Relaxed structures from a DFT study of the aqueous cleavage of the Si-F bond of Si(OH)3-F by water (helped by H3PO4); 3 further explicit waters

They can include metastable forms and fragments. Learned potentials proposed many of the starting structures.

The reactants' complex (1 F, 14 H, 11 O, 1 P and 1 Si atoms, singlet), relaxed in B3LYP-D4 in a continuum of water:
28
pbc="F F F"
O 1.89 -0.565 -1.5
Si 0.706 -1.669 -1.639
O -0.066 -1.912 -0.226
O -0.309 -1.274 -2.836
F 1.33 -3.079 -2.099
O 3.159 -0.544 0.811
O -1.603 0.737 2.113
P -0.041 0.838 2.213
O 0.636 -0.454 1.881
O 0.227 1.341 3.689
O 0.469 2.063 1.41
O 0.584 1.938 -1.098
O -1.776 0.867 -2.046
O -2.51 -0.662 0.121
H -0.305 1.695 -1.451
H 0.227 -1.402 0.582
H -0.89 -0.484 -2.687
H 3.662 0.269 0.97
H 2.335 -0.452 1.347
H -1.98 0.175 1.355
H -2.251 0.432 -1.3
H -0.042 0.721 4.39
H 1.153 1.17 -1.322
H 0.509 1.985 0.364
H 2.453 -0.555 -0.667
H -2.449 1.308 -2.586
H -1.791 -1.314 -0.048
H -3.324 -1.171 0.259

The products' complex (1 F, 14 H, 11 O, 1 P and 1 Si atoms, singlet), relaxed in B3LYP-D4 in a continuum of water:
28
pbc="F F F"
O -0.74 1.438 1.141
Si 0.881 1.679 1.368
O 1.652 0.253 1.505
O 1.375 2.628 0.14
F 0.608 1.911 -2.322
O 1.978 -0.07 -2.369
O -0.717 -2.606 0.881
P -0.25 -2.182 -0.57
O 0.079 -3.586 -1.251
O 1.077 -1.452 -0.494
O -1.351 -1.473 -1.314
O 1.221 2.434 2.777
O -1.825 -0.703 2.382
O -1.507 1.027 -1.332
H -1.167 0.701 1.65
H 1.466 -0.425 0.805
H 1.113 2.413 -0.789
H 1.379 0.811 -2.401
H 1.878 -0.542 -3.214
H -1.144 -1.887 1.43
H -0.698 -4.14 -1.441
H -1.318 1.254 -0.366
H 1.596 -0.686 -1.607
H 0.921 3.347 2.901
H -2.796 -0.724 2.378
H -1.569 -0.795 3.315
H -0.695 1.394 -1.837
H -1.447 -0.02 -1.365

An intermediate (1 F, 14 H, 11 O, 1 P and 1 Si atoms, singlet), relaxed in B3LYP-D4 in a continuum of water:
28
pbc="F F F"
O 1.757 -1.321 -0.396
Si 2.237 0.277 -0.196
O 1.297 1.229 0.778
O 3.426 0.904 -1.167
F 3.284 -0.094 1.074
O 0.241 0.132 3.043
O -2.471 -1.377 0.328
P -1.807 -1.354 -1.023
O -2.86 -2.028 -2.017
O -0.575 -2.353 -1.093
O -1.372 0.005 -1.534
O 1.084 0.697 -1.67
O -1.28 2.106 0.14
O -2.073 0.466 1.988
H 2.171 -1.936 0.229
H 0.485 1.658 0.43
H 4.314 0.868 -0.783
H 0.751 0.499 2.278
H 0.508 -0.799 3.11
H -2.249 -0.329 1.331
H -2.563 -2.081 -2.942
H 0.31 -1.954 -0.835
H 1.444 0.494 -2.549
H 0.111 0.384 -1.653
H -1.452 1.45 -0.583
H -1.674 2.948 -0.133
H -1.188 0.269 2.474
H -1.856 1.238 1.369

An intermediate (1 F, 14 H, 11 O, 1 P and 1 Si atoms, singlet), relaxed in B3LYP-D4 in a continuum of water:
28
pbc="F F F"
O -2.618 -0.66 0.382
Si -1.283 -0.064 1.227
O -1.291 1.344 2.141
O -0.788 0.869 -0.176
F -1.7 -1 2.604
O 2.471 0.769 -1.87
O 0.305 -2.394 -1.271
P -0.536 -1.673 -2.405
O -0.132 -0.154 -2.356
O -2.057 -1.754 -1.985
O -0.306 -2.303 -3.716
O 0.161 -0.963 1.042
O 2.274 0.558 0.664
O 1.172 2.619 1.728
H -3.174 -1.27 0.891
H -1.547 1.224 3.068
H -1.33 1.653 -0.342
H 1.634 0.38 -2.205
H 2.385 0.669 -0.359
H 0.32 -1.914 -0.399
H -0.409 0.323 -1.456
H -2.31 -1.333 -1.106
H 0.297 -1.625 1.738
H 3.181 0.214 -2.232
H 1.921 1.437 1.068
H 1.519 -0.1 0.798
H 1.566 2.879 2.576
H 0.275 2.27 1.948
